Relaxed structures from a DFT study of these cases:
- MoO2Cl2 adsorbed on a full inhibitor layer of butylphosphonic acid (bound by BuPO3H2 + OH* → PC4H10O3* + H2O; 4.5 per nm²) on hydroxylated monoclinic ZrO2(-111), with 4.5 bridging OH per nm²
- the reaction [C4H10O3P]H* + MoO2Cl2 → [C4H10O3P]MoO2Cl* + HCl at a full inhibitor layer of butylphosphonic acid (bound by BuPO3H2 + OH* → PC4H10O3* + H2O; 4.5 per nm²) on hydroxylated monoclinic ZrO2(-111), with 4.5 bridging OH per nm²
- the reaction O-H* + MoO2Cl2 → O-MoO2Cl* + HCl at a full inhibitor layer of butylphosphonic acid (bound by BuPO3H2 + OH* → PC4H10O3* + H2O; 4.5 per nm²) on hydroxylated monoclinic ZrO2(-111), with 4.5 bridging OH per nm²
- MoO2Cl2 adsorbed on a full inhibitor layer of butylphosphonic acid (bound by BuPO3H2 + OH* → PC4H10O3* + H2O; 4.5 per nm²), less one molecule per cell, on hydroxylated monoclinic ZrO2(-111), with 4.5 bridging OH per nm²
- the reaction O-H* + MoO2Cl2 → O-MoO2Cl* + HCl at a full inhibitor layer of butylphosphonic acid (bound by BuPO3H2 + OH* → PC4H10O3* + H2O; 4.5 per nm²), less one molecule per cell, on hydroxylated monoclinic ZrO2(-111), with 4.5 bridging OH per nm²
- the reaction [C4H10O3P]H* + MoO2Cl2 → [C4H10O3P]MoOCl2(OH)* at a full inhibitor layer of butylphosphonic acid (bound by BuPO3H2 + OH* → PC4H10O3* + H2O; 4.5 per nm²), less one molecule per cell, on hydroxylated monoclinic ZrO2(-111), with 4.5 bridging OH per nm²

They can include metastable forms and reference structures, such as a clean host or a free molecule. Learned potentials proposed many of the starting structures, and made any amorphous part.

A slab (C24Cl2H66MoO92P6Zr36), relaxed in r2SCAN+rVV10 with the first 45 atoms held:
227
Lattice="11.9703 0 0 -4.9808 11.1149 0 0 0 30" pbc="T T F"
H 0.136 2.003 6.001
H 6.455 5.707 6.001
H 0.808 9.414 6
H 7.439 2.711 6.131
H 1.79 6.416 6.131
H -3.862 10.115 6.135
O -0.314 2.757 6.399
O 6.005 6.461 6.4
O 0.357 10.167 6.4
O 7.946 3.331 6.665
O 2.297 7.037 6.664
O -3.355 10.739 6.665
O 10.665 0.424 7.316
O 5.014 4.129 7.315
O -0.636 7.834 7.316
O 4.149 0.677 7.63
O 8.146 0.699 7.563
Zr 9.684 2.355 7.648
O -1.501 4.382 7.631
O 2.496 4.404 7.561
Zr 4.033 6.059 7.648
O -3.155 8.109 7.562
O 4.819 8.087 7.63
Zr -1.617 9.764 7.648
Zr 3.741 2.632 8.046
Zr -1.91 6.337 8.046
Zr 4.411 10.042 8.046
Zr 6.226 0.108 8.101
Zr 0.575 3.813 8.1
Zr 6.894 7.518 8.101
O 1.751 2.014 8.175
O 8.07 5.719 8.178
O 2.42 9.424 8.178
Zr 0.501 0.4 8.405
Zr 6.821 4.106 8.405
Zr 1.17 7.811 8.405
O 5.89 2.14 8.743
O 0.24 5.845 8.743
O 6.559 9.55 8.743
O -0.659 2.231 9.026
O 5.661 5.936 9.027
O 0.01 9.641 9.027
O 8.57 3.07 9.241
O 2.919 6.775 9.241
O -2.731 10.48 9.241
O 3.806 3.039 9.981
O -1.845 6.717 9.99
O 4.465 10.437 9.977
O 6.671 0.192 10.314
O 1.028 3.912 10.322
O 7.351 7.594 10.315
O 0.24 0.311 10.538
O 6.568 4.022 10.543
O 0.909 7.724 10.536
Zr 5.554 2.048 10.881
Zr -0.111 5.752 10.891
Zr 6.21 9.449 10.86
O 4.914 7.867 11.014
O 4.248 0.472 11.05
Zr -0.257 2.338 11.149
O -1.404 4.159 11.06
Zr 6.064 6.042 11.135
Zr 0.389 9.751 11.146
Zr 2.972 7.262 11.242
Zr -2.682 10.959 11.238
Zr 8.618 3.52 11.266
O 9.767 1.718 11.436
O 4.103 5.467 11.433
O -1.552 9.151 11.418
Zr 8.427 0.163 11.584
Zr 2.802 3.878 11.581
Zr -2.837 7.555 11.595
O 1.824 1.875 11.814
O 8.133 5.564 11.862
O 2.422 9.284 11.854
O 7.306 1.983 12.102
O 1.679 5.715 12.104
O -3.98 9.388 12.066
O 4.537 2.964 12.447
O 5.12 10.225 12.434
O -1.114 6.613 12.485
O -0.131 2.838 13.179
O 6.154 6.508 13.171
O 0.421 10.173 13.225
O 8.922 3.64 13.438
O -2.322 11.092 13.44
O 3.339 7.472 13.481
O 8.102 0.019 13.693
O 2.47 3.752 13.714
O -3.192 7.502 13.701
O 0.165 0.184 13.823
Zr 1.537 1.749 13.938
Zr 7.89 5.438 13.972
Zr 2.127 9.186 13.963
O 0.879 7.592 14.142
Zr -3.652 9.508 14.239
O 6.545 3.894 14.286
Zr 2.034 5.781 14.308
Zr 5.241 10.826 14.394
O 5.674 1.467 14.468
Zr 7.651 2.044 14.47
Zr 4.568 3.348 14.462
Zr -1.321 3.634 14.643
Zr -1.108 7.086 14.55
O 6.411 8.925 14.647
O 0.171 5.094 14.666
Zr 5.055 7.277 14.674
O 9.768 1.671 14.759
O 4.096 5.407 14.846
Zr -0.678 11.004 14.772
O -2.328 5.473 15.008
O -1.627 9.101 14.98
O 3.261 1.751 15.149
O 3.911 9.168 15.295
O 6.954 6.346 15.693
O 0.539 1.893 15.835
O 1.211 9.823 15.808
O -3.553 10.656 16.132
O 7.496 0.795 16.272
O 8.191 3.299 16.33
H 3.932 9.185 16.261
H 2.842 2.218 16.437
O 1.985 6.394 16.393
O 5.952 11.097 16.483
P 0.384 0.565 16.631
O -0.509 6.943 16.642
O -1.354 3.561 16.782
O 4.96 3.569 16.765
P 1.444 10.994 16.813
O 4.979 0.409 16.943
O 5.144 7.349 16.922
P 6.488 6.664 17.12
H 9.856 1.037 17.297
P 0.737 6.35 17.282
O 2.683 2.697 17.354
P 9.269 3.124 17.386
H -0.194 4.339 17.371
H 5.967 4.601 17.407
H 7.852 8.565 17.416
O 0.526 4.886 17.802
O 9.446 1.668 17.947
P 4.02 3.224 17.916
O 6.403 5.344 17.945
H 8.629 7.091 17.962
C 7.685 7.649 17.991
H 3.126 8.765 18.019
H 4.087 10.247 18.003
H 4.851 1.353 18.213
H 2.731 0.399 18.394
C 0.622 0.894 18.389
H 3.753 5.497 18.424
H 0.667 1.98 18.496
C 3.281 9.723 18.527
C 2.004 10.555 18.46
H 8.642 5.033 18.632
H 0.83 8.264 18.633
O 4.688 2.136 18.833
C 1.038 7.213 18.829
H 7.154 0.422 18.919
H 11.684 0.559 18.898
C 9.01 4.043 18.896
C 1.851 0.243 19.019
C 3.589 4.578 18.998
H 1.185 10.085 19.011
H 2.506 4.485 19.13
H 2.095 7.125 19.09
H -3.273 10.276 19.067
H 10.011 4.161 19.328
C 7.255 7.962 19.436
H 7.106 3.172 19.453
H 6.782 8.949 19.457
H -0.88 6.639 19.643
H 6.489 7.253 19.776
C 8.09 3.353 19.899
H 4.591 8.766 19.912
C 0.163 6.7 19.973
C 3.736 9.445 19.959
H 8.512 2.373 20.134
H -2.727 8.522 20.051
H 9.834 0.177 20.211
H 5.38 4.678 20.197
H 0.459 5.673 20.213
H 2.249 1.884 20.329
C 4.299 4.62 20.347
C 2.1 0.801 20.413
C 8.41 7.921 20.43
H 4.201 0.301 20.548
H 8.784 6.893 20.491
H 2.942 8.906 20.488
H 4.018 6.727 20.612
C 4.119 10.688 20.751
H 8.234 0.211 20.943
H 4.109 3.689 20.891
H 1.192 0.657 21.014
H 7.391 5.076 20.987
H -0.186 8.548 21.021
C 3.286 0.174 21.13
O -0.84 2.776 21.17
C 7.932 4.144 21.191
C 3.834 5.808 21.177
C 0.248 7.563 21.225
H 2.748 5.748 21.316
H -1.853 10.22 21.291
H 1.3 7.739 21.478
H 8.923 4.442 21.554
H 4.547 10.417 21.719
C 7.984 8.412 21.805
H 7.636 9.447 21.76
H 6.227 3.014 21.908
H 3.449 0.632 22.109
H -1.483 6.648 22.165
H 7.162 7.808 22.198
C 7.21 3.337 22.261
H 5.608 5.978 22.409
C -0.451 6.911 22.41
H 7.778 2.438 22.513
C 4.525 5.893 22.53
H -3.167 8.368 22.526
H 0.065 5.99 22.696
Mo -0.315 2.568 22.75
Cl 1.793 3.326 22.986
O -0.388 0.926 23.086
H 4.336 4.998 23.128
H 4.184 6.758 23.102
H 7.067 3.91 23.179
H -0.47 7.562 23.286
Cl 10.281 3.662 24.151

A slab (C24Cl2H66MoO92P6Zr36), relaxed in r2SCAN+rVV10 with the first 45 atoms held:
227
Lattice="11.9703 0 0 -4.9808 11.1149 0 0 0 30" pbc="T T F"
H 0.136 2.003 6.001
H 6.455 5.707 6.001
H 0.808 9.414 6
H 7.439 2.711 6.131
H 1.79 6.416 6.131
H -3.862 10.115 6.135
O -0.314 2.757 6.399
O 6.005 6.461 6.4
O 0.357 10.167 6.4
O 7.946 3.331 6.665
O 2.297 7.037 6.664
O -3.355 10.739 6.665
O 10.665 0.424 7.316
O 5.014 4.129 7.315
O -0.636 7.834 7.316
O 4.149 0.677 7.63
O 8.146 0.699 7.563
Zr 9.684 2.355 7.648
O -1.501 4.382 7.631
O 2.496 4.404 7.561
Zr 4.033 6.059 7.648
O -3.155 8.109 7.562
O 4.819 8.087 7.63
Zr -1.617 9.764 7.648
Zr 3.741 2.632 8.046
Zr -1.91 6.337 8.046
Zr 4.411 10.042 8.046
Zr 6.226 0.108 8.101
Zr 0.575 3.813 8.1
Zr 6.894 7.518 8.101
O 1.751 2.014 8.175
O 8.07 5.719 8.178
O 2.42 9.424 8.178
Zr 0.501 0.4 8.405
Zr 6.821 4.106 8.405
Zr 1.17 7.811 8.405
O 5.89 2.14 8.743
O 0.24 5.845 8.743
O 6.559 9.55 8.743
O -0.659 2.231 9.026
O 5.661 5.936 9.027
O 0.01 9.641 9.027
O 8.57 3.07 9.241
O 2.919 6.775 9.241
O -2.731 10.48 9.241
O 3.807 3.039 9.981
O -1.845 6.717 9.99
O 4.465 10.436 9.977
O 6.671 0.193 10.314
O 1.028 3.912 10.322
O 7.352 7.594 10.315
O 0.24 0.31 10.538
O 6.567 4.022 10.543
O 0.908 7.724 10.536
Zr 5.554 2.049 10.881
Zr -0.111 5.753 10.891
Zr 6.211 9.448 10.86
O 4.914 7.866 11.014
O 4.248 0.471 11.051
Zr -0.258 2.338 11.149
O -1.404 4.159 11.06
Zr 6.064 6.042 11.135
Zr 0.388 9.751 11.147
Zr 2.973 7.262 11.242
Zr -2.682 10.958 11.238
Zr 8.619 3.521 11.266
O 9.767 1.717 11.435
O 4.104 5.466 11.432
O -1.552 9.15 11.417
Zr 8.427 0.162 11.583
Zr 2.802 3.878 11.58
Zr -2.837 7.554 11.596
O 1.825 1.875 11.813
O 8.133 5.563 11.861
O 2.421 9.284 11.854
O 7.306 1.983 12.103
O 1.679 5.715 12.104
O -3.98 9.387 12.067
O 4.537 2.965 12.448
O 5.12 10.224 12.433
O -1.112 6.616 12.486
O -0.132 2.835 13.177
O 6.155 6.508 13.171
O 0.42 10.169 13.227
O 8.922 3.64 13.438
O -2.322 11.092 13.439
O 3.339 7.472 13.481
O 8.101 0.018 13.691
O 2.469 3.751 13.714
O -3.193 7.501 13.702
O 0.165 0.183 13.821
Zr 1.538 1.748 13.936
Zr 7.891 5.437 13.973
Zr 2.126 9.186 13.964
O 0.881 7.59 14.149
Zr -3.653 9.508 14.24
O 6.543 3.893 14.284
Zr 2.031 5.778 14.311
Zr 5.24 10.826 14.392
O 5.672 1.466 14.466
Zr 7.65 2.045 14.465
Zr 4.566 3.347 14.462
Zr -1.319 3.632 14.645
Zr -1.11 7.087 14.551
O 6.412 8.924 14.648
O 0.169 5.089 14.664
Zr 5.055 7.276 14.672
O 9.766 1.67 14.758
O 4.095 5.406 14.844
Zr -0.679 11.005 14.774
O -2.328 5.471 15.008
O -1.628 9.101 14.981
O 3.26 1.751 15.149
O 3.912 9.168 15.293
O 6.952 6.34 15.694
O 0.532 1.899 15.827
O 1.215 9.823 15.812
O -3.553 10.666 16.131
O 7.497 0.799 16.267
O 8.189 3.302 16.328
H 3.936 9.187 16.26
H 2.831 2.229 16.441
O 1.977 6.364 16.397
O 5.95 11.098 16.479
P 0.379 0.572 16.627
O -0.511 6.944 16.639
O -1.357 3.562 16.786
O 4.953 3.575 16.772
P 1.447 10.998 16.813
O 4.982 0.411 16.944
O 5.142 7.349 16.919
P 6.485 6.663 17.119
H 9.845 1.04 17.297
P 0.729 6.349 17.288
O 2.671 2.712 17.351
P 9.264 3.127 17.386
H -0.208 4.346 17.393
H 5.958 4.604 17.416
H 7.854 8.562 17.406
O 0.496 4.901 17.84
O 9.439 1.67 17.949
P 4.011 3.229 17.921
O 6.397 5.348 17.951
H 8.621 7.093 17.98
C 7.679 7.653 17.989
H 3.133 8.776 18.005
H 4.099 10.254 17.996
H 4.84 1.353 18.207
H 2.719 0.421 18.421
C 0.609 0.912 18.382
H 0.656 2 18.48
H 3.773 5.502 18.452
C 3.292 9.73 18.518
C 2.017 10.567 18.459
H 8.649 5.04 18.632
H 0.891 8.294 18.572
O 4.671 2.133 18.832
C 1.054 7.243 18.808
H 7.176 0.436 18.91
H 11.666 0.586 18.888
C 9.005 4.045 18.897
C 1.83 0.266 19.032
C 3.578 4.579 19.009
H 1.202 10.104 19.022
H 2.491 4.502 19.114
H 2.107 7.121 19.076
H -3.295 10.299 19.084
H 10.005 4.152 19.333
H 7.09 3.191 19.449
C 7.224 7.983 19.423
H 6.761 8.975 19.425
H -0.888 6.791 19.644
H 6.444 7.285 19.752
C 8.074 3.364 19.896
H 4.595 8.749 19.893
C 3.749 9.438 19.946
C 0.159 6.814 19.97
H 8.488 2.381 20.136
H -2.77 8.535 20.087
H 9.867 0.158 20.205
H 2.2 1.916 20.345
H 5.336 4.633 20.262
H 0.41 5.786 20.254
C 2.05 0.832 20.428
C 4.251 4.591 20.378
C 8.353 7.94 20.445
H 8.72 6.911 20.524
H 2.951 8.906 20.475
H 4.148 0.352 20.627
H 4.023 6.702 20.682
C 4.148 10.673 20.743
H 8.271 0.205 20.941
H 4.025 3.658 20.905
H -0.081 8.728 20.925
H 1.125 0.692 21.002
H 7.357 5.08 20.985
C 3.216 0.208 21.179
C 7.921 4.161 21.186
C 3.777 5.775 21.211
C 0.294 7.73 21.18
O -1.019 2.522 21.262
H 2.684 5.742 21.288
H -1.917 10.251 21.323
H 1.355 7.856 21.421
H 8.912 4.484 21.528
H 7.548 9.48 21.731
H 4.575 10.391 21.709
C 7.888 8.443 21.802
H 6.257 3.001 21.949
H 3.342 0.659 22.167
H -1.472 6.951 22.172
H 7.047 7.848 22.171
C 7.239 3.35 22.278
O 1.193 3.621 22.358
C -0.431 7.186 22.402
H 7.836 2.467 22.526
C 4.388 5.797 22.604
H 5.479 5.839 22.552
H -3.29 8.404 22.551
Mo -0.214 2.776 22.711
H 0.046 6.266 22.748
H 7.101 3.928 23.193
H 4.121 4.896 23.161
H 4.046 6.661 23.178
H -0.421 7.896 23.232
Cl 0.255 0.821 23.727
Cl -1.508 4.017 24.064

A slab (C24Cl2H66MoO92P6Zr36), relaxed in r2SCAN+rVV10 with the first 45 atoms held:
227
Lattice="11.9703 0 0 -4.9808 11.1149 0 0 0 30" pbc="T T F"
H 0.136 2.003 6.001
H 6.455 5.707 6.001
H 0.808 9.414 6
H 7.439 2.711 6.131
H 1.79 6.416 6.131
H -3.862 10.115 6.135
O -0.314 2.757 6.399
O 6.005 6.461 6.4
O 0.357 10.167 6.4
O 7.946 3.331 6.665
O 2.297 7.037 6.664
O -3.355 10.739 6.665
O 10.665 0.424 7.316
O 5.014 4.129 7.315
O -0.636 7.834 7.316
O 4.149 0.677 7.63
O 8.146 0.699 7.563
Zr 9.684 2.355 7.648
O -1.501 4.382 7.631
O 2.496 4.404 7.561
Zr 4.033 6.059 7.648
O -3.155 8.109 7.562
O 4.819 8.087 7.63
Zr -1.617 9.764 7.648
Zr 3.741 2.632 8.046
Zr -1.91 6.337 8.046
Zr 4.411 10.042 8.046
Zr 6.226 0.108 8.101
Zr 0.575 3.813 8.1
Zr 6.894 7.518 8.101
O 1.751 2.014 8.175
O 8.07 5.719 8.178
O 2.42 9.424 8.178
Zr 0.501 0.4 8.405
Zr 6.821 4.106 8.405
Zr 1.17 7.811 8.405
O 5.89 2.14 8.743
O 0.24 5.845 8.743
O 6.559 9.55 8.743
O -0.659 2.231 9.026
O 5.661 5.936 9.027
O 0.01 9.641 9.027
O 8.57 3.07 9.241
O 2.919 6.775 9.241
O -2.731 10.48 9.241
O 3.805 3.037 9.982
O -1.844 6.716 9.989
O 4.465 10.437 9.976
O 6.67 0.193 10.314
O 1.029 3.91 10.324
O 7.351 7.595 10.314
O 0.24 0.312 10.539
O 6.567 4.021 10.543
O 0.908 7.723 10.537
Zr 5.553 2.05 10.882
Zr -0.109 5.752 10.892
Zr 6.21 9.448 10.859
O 4.914 7.867 11.016
O 4.248 0.472 11.054
O -1.402 4.158 11.065
Zr 6.064 6.04 11.132
Zr 0.388 9.752 11.147
Zr -0.256 2.338 11.155
Zr 2.972 7.259 11.243
Zr -2.683 10.962 11.239
Zr 8.62 3.519 11.265
O 9.767 1.717 11.436
O 4.103 5.465 11.429
O -1.553 9.153 11.418
Zr 8.426 0.163 11.583
Zr 2.801 3.877 11.585
Zr -2.836 7.557 11.593
O 1.823 1.876 11.822
O 8.135 5.562 11.857
O 2.422 9.283 11.851
O 7.305 1.983 12.103
O 1.678 5.712 12.108
O -3.98 9.39 12.065
O 5.121 10.227 12.43
O 4.537 2.965 12.451
O -1.11 6.616 12.484
O -0.134 2.831 13.189
O 6.153 6.499 13.165
O 0.42 10.168 13.228
O 8.92 3.636 13.438
O -2.322 11.098 13.446
O 3.335 7.469 13.478
O 8.1 0.017 13.689
O 2.467 3.75 13.72
O -3.192 7.501 13.694
O 0.168 0.186 13.832
Zr 1.54 1.751 13.952
Zr 7.89 5.435 13.966
Zr 2.127 9.183 13.96
O 0.883 7.584 14.157
Zr -3.653 9.506 14.238
O 6.544 3.895 14.299
Zr 2.027 5.776 14.323
Zr 5.24 10.825 14.39
O 5.671 1.463 14.468
Zr 7.65 2.043 14.466
Zr 4.562 3.343 14.468
Zr -1.112 7.085 14.548
O 6.408 8.925 14.635
Zr -1.328 3.633 14.652
O 0.165 5.085 14.67
Zr 5.053 7.276 14.661
O 9.768 1.668 14.761
O 4.092 5.405 14.848
Zr -0.683 11.009 14.775
O -2.332 5.469 15.006
O -1.626 9.1 14.975
O 3.257 1.76 15.174
O 3.913 9.167 15.288
O 6.984 6.388 15.674
O 1.228 9.8 15.813
O 0.554 1.878 15.864
O -3.556 10.634 16.138
O 7.5 0.785 16.262
O 8.196 3.281 16.331
H 3.938 9.183 16.254
O 1.955 6.339 16.421
H 2.772 2.309 16.519
O 5.947 11.083 16.477
P 0.382 0.543 16.639
O -0.531 6.941 16.635
O -1.354 3.547 16.797
O 4.983 3.56 16.764
P 1.46 10.976 16.807
O 4.988 0.378 16.935
O 5.129 7.322 16.896
P 6.492 6.678 17.097
H 9.851 1.013 17.302
P 0.699 6.347 17.303
O 2.672 2.806 17.412
P 9.269 3.102 17.393
H -0.221 4.34 17.429
H 6.017 4.601 17.367
H 7.785 8.618 17.452
P 4.073 3.219 17.935
O 0.455 4.916 17.89
O 6.454 5.344 17.899
O 9.444 1.644 17.954
C 7.606 7.704 18.025
H 3.1 8.733 17.968
H 4.834 1.287 18.135
H 8.565 7.178 18.09
H 4.117 10.174 18.061
C 0.595 0.83 18.407
H 3.508 5.415 18.543
H 1.047 8.313 18.511
C 3.268 9.66 18.526
C 2.026 10.547 18.454
H 2.729 0.603 18.593
H 0.611 1.912 18.56
H 8.662 5.015 18.63
O 4.691 2.06 18.79
C 1.016 7.267 18.805
H -3.13 10.23 18.812
H 7.218 0.412 18.899
H 11.656 0.453 18.885
C 8.965 4.005 18.904
C 1.825 0.186 19.037
H 1.193 10.12 19.018
C 3.835 4.535 19.107
H 7.039 3.064 19.21
H 2.012 6.999 19.167
H 9.932 4.069 19.414
C 7.014 8.001 19.417
H 6.535 8.985 19.397
H 4.822 4.763 19.517
H -1.017 7.358 19.519
H 6.216 7.285 19.65
C 7.923 3.333 19.798
H 1.844 4.129 19.832
C -0.033 7.059 19.898
H 4.404 8.521 19.94
C 3.636 9.297 19.964
H -0.104 5.992 20.134
H 8.338 2.392 20.175
C 2.864 4.159 20.229
H 4.967 10.981 20.318
H -3.165 8.695 20.378
C 1.84 0.403 20.545
H 8.535 6.972 20.526
C 8.03 7.944 20.547
H 2.764 8.85 20.45
H 3.097 3.153 20.593
H 7.045 5.125 20.586
H 3.975 0.623 20.812
H 1.633 1.459 20.754
C 4.116 10.48 20.793
H 8.313 0.114 20.92
H 0.347 8.911 20.939
C 7.486 4.199 20.972
H 2.812 6.156 21.032
H -1.575 10.077 20.957
H -3.969 10.957 20.994
C 3.159 0.001 21.189
C 0.289 7.841 21.169
O -0.89 2.859 21.324
H 5.604 3.178 21.299
C 2.951 5.133 21.398
H 1.285 7.556 21.523
H 8.366 4.505 21.555
H 3.961 5.097 21.82
H 4.421 10.161 21.792
C 6.488 3.477 21.869
C 7.371 8.156 21.903
H 6.843 9.112 21.935
H -1.715 7.943 21.987
H 0.912 4.881 22.064
H 6.638 7.369 22.103
H 3.129 0.098 22.277
H 6.927 2.569 22.288
C -0.721 7.608 22.282
C 1.923 4.824 22.476
H -0.79 6.546 22.526
H 6.161 4.106 22.7
H 8.099 8.149 22.717
O 9.237 1.696 22.908
Mo 10.733 2.451 22.915
H 2.069 3.813 22.871
H -0.445 8.144 23.193
H 1.98 5.522 23.313
Cl 0.305 1.017 23.704
Cl -1.385 4.296 24.193

A slab (C24H66O90P6Zr36), relaxed in r2SCAN+rVV10 with the first 45 atoms held:
222
Lattice="11.9703 0 0 -4.9808 11.1149 0 0 0 32.5" pbc="T T F"
H 0.136 2.003 6.001
H 6.455 5.707 6.001
H 0.808 9.414 6
H 7.439 2.711 6.131
H 1.79 6.416 6.131
H -3.862 10.115 6.135
O -0.314 2.757 6.399
O 6.005 6.461 6.4
O 0.357 10.167 6.4
O 7.946 3.331 6.665
O 2.297 7.037 6.664
O -3.355 10.739 6.665
O 10.665 0.424 7.316
O 5.014 4.129 7.315
O -0.636 7.834 7.316
O 4.149 0.677 7.63
O 8.146 0.699 7.563
Zr 9.684 2.355 7.648
O -1.501 4.382 7.631
O 2.496 4.404 7.561
Zr 4.033 6.059 7.648
O -3.155 8.109 7.562
O 4.819 8.087 7.63
Zr -1.617 9.764 7.648
Zr 3.741 2.632 8.046
Zr -1.91 6.337 8.046
Zr 4.411 10.042 8.046
Zr 6.226 0.108 8.101
Zr 0.575 3.813 8.1
Zr 6.894 7.518 8.101
O 1.751 2.014 8.175
O 8.07 5.719 8.178
O 2.42 9.424 8.178
Zr 0.501 0.4 8.405
Zr 6.821 4.106 8.405
Zr 1.17 7.811 8.405
O 5.89 2.14 8.743
O 0.24 5.845 8.743
O 6.559 9.55 8.743
O -0.659 2.231 9.026
O 5.661 5.936 9.027
O 0.01 9.641 9.027
O 8.57 3.07 9.241
O 2.919 6.775 9.241
O -2.731 10.48 9.241
O 3.809 3.041 9.981
O -1.843 6.724 9.992
O 4.467 10.438 9.978
O 6.674 0.197 10.318
O 1.029 3.915 10.321
O 7.354 7.597 10.317
O 0.239 0.309 10.539
O 6.57 4.02 10.545
O 0.908 7.724 10.535
Zr 5.552 2.051 10.881
Zr -0.109 5.755 10.893
Zr 6.21 9.447 10.866
O 4.248 0.472 11.044
O -1.405 4.162 11.042
O 4.912 7.866 11.005
Zr 6.068 6.042 11.133
Zr 0.389 9.751 11.143
Zr -0.26 2.34 11.151
Zr 2.974 7.258 11.243
Zr -2.684 10.963 11.234
Zr 8.626 3.527 11.264
O 9.766 1.718 11.437
O 4.107 5.464 11.435
O -1.551 9.153 11.418
Zr 8.433 0.156 11.585
Zr 2.797 3.884 11.579
Zr -2.835 7.556 11.602
O 1.819 1.882 11.808
O 2.424 9.28 11.847
O 8.141 5.566 11.858
O 7.31 1.983 12.112
O 1.675 5.718 12.107
O -3.976 9.387 12.071
O 5.115 10.215 12.441
O 4.523 2.95 12.45
O -1.11 6.615 12.495
O -0.141 2.854 13.173
O 6.165 6.528 13.153
O 0.426 10.168 13.223
O 8.95 3.651 13.433
O -2.32 11.104 13.423
O 3.337 7.464 13.477
O 8.091 0.013 13.695
O 2.469 3.767 13.709
O -3.187 7.501 13.716
O 0.16 0.194 13.797
Zr 1.539 1.761 13.93
Zr 7.906 5.435 13.972
Zr 2.141 9.18 13.953
O 6.534 3.894 14.188
O 0.885 7.585 14.168
Zr -3.651 9.528 14.238
Zr 2.025 5.777 14.335
Zr 7.646 2.061 14.405
Zr 5.248 10.834 14.412
O 5.683 1.471 14.485
Zr 4.569 3.364 14.457
Zr -1.106 7.083 14.56
O 6.436 8.923 14.645
Zr -1.308 3.606 14.686
O 0.164 5.087 14.694
Zr 5.066 7.279 14.658
Zr -0.697 11.016 14.744
O 9.732 1.669 14.752
O 4.089 5.413 14.87
O -2.321 5.471 15.038
O -1.628 9.112 14.983
O 3.265 1.781 15.137
O 3.927 9.169 15.284
O 6.857 6.257 15.649
O 0.476 1.985 15.762
O 1.253 9.79 15.807
O -3.512 10.803 16.087
O 8.148 3.405 16.244
H 3.988 9.162 16.249
O 7.473 0.792 16.311
H 2.801 2.373 16.43
O 1.954 6.323 16.44
O 5.988 11.099 16.451
P 0.359 0.656 16.593
O -0.515 6.964 16.677
O -1.407 3.473 16.848
O 5.053 3.594 16.824
P 1.408 10.954 16.808
O 4.931 0.339 16.88
O 5.225 7.483 16.91
P 6.536 6.735 17.078
H -3.169 7.215 17.122
H 7.8 8.66 17.056
H 8.496 1.238 17.344
O 2.681 2.918 17.297
P 0.705 6.328 17.331
P 9.143 3.231 17.384
H -0.278 4.335 17.422
H 5.968 4.723 17.485
C 7.94 7.711 17.588
P 4.068 3.213 17.923
O 0.42 4.888 17.878
O 9.023 1.795 18
O 6.404 5.488 17.996
H 4.697 1.216 18.074
H 3.087 8.766 18.071
H 4.033 10.254 18.087
C 0.639 1.127 18.31
H 0.452 2.203 18.341
H 1.707 1.009 18.507
H 9.205 5.3 18.526
H -2.796 9.87 18.5
C 1.916 10.538 18.468
C 3.205 9.73 18.579
O 4.567 1.972 18.741
H 3.44 5.341 18.703
H 0.926 8.241 18.666
H -1.663 8.564 18.68
C 8.933 4.281 18.812
C 1.078 7.183 18.87
H 7.017 0.395 18.961
C 8.261 8.006 19.048
H 1.084 10.045 18.976
H 7.873 4.286 19.061
H 2.142 7.051 19.084
C -2.558 9.007 19.13
H 10.723 0.559 19.177
C 3.81 4.433 19.189
C -0.183 0.429 19.387
H 7.001 10.468 19.382
H 4.791 4.668 19.609
H 8.517 7.084 19.579
H 7.391 8.417 19.563
H 5.513 8.697 19.61
H -1.162 3.93 19.844
H 1.842 3.922 19.912
H -0.818 6.84 19.861
H 4.299 7.459 19.854
C 9.736 3.806 20.026
C 3.566 9.493 20.041
C 0.252 6.758 20.086
H 9.56 2.738 20.178
C 4.642 8.435 20.208
C 2.872 3.905 20.28
H 0.436 5.701 20.297
H 3.112 2.858 20.486
H 3.895 10.441 20.477
H 2.666 9.202 20.588
C -2.294 9.455 20.557
H -1.501 10.205 20.607
H -0.043 2.084 20.746
C 0.156 1.007 20.759
H 1.233 0.908 20.935
H -3.192 9.895 20.997
H 0.338 8.641 21.128
H -2.348 5.611 21.196
H 4.956 8.331 21.249
H -2.005 8.615 21.19
C 9.329 4.56 21.288
C 0.589 7.592 21.318
H 8.236 4.555 21.369
H 2.674 5.722 21.425
H 1.672 7.568 21.474
C 2.991 4.687 21.582
H 10.278 0.516 21.779
C 11.353 0.36 21.897
H 4.046 4.733 21.876
H 6.543 10.395 21.928
H 1.129 3.954 22.404
H -0.948 3.905 22.474
C 9.934 3.956 22.547
H -1.188 7.13 22.489
C -0.101 7.112 22.587
H 9.571 2.937 22.7
C 2.177 4.044 22.695
H 0.187 6.086 22.82
H -0.328 0.773 22.866
H 2.541 3.035 22.906
H 9.688 4.54 23.435
H 0.164 7.737 23.442
H 2.221 4.62 23.621
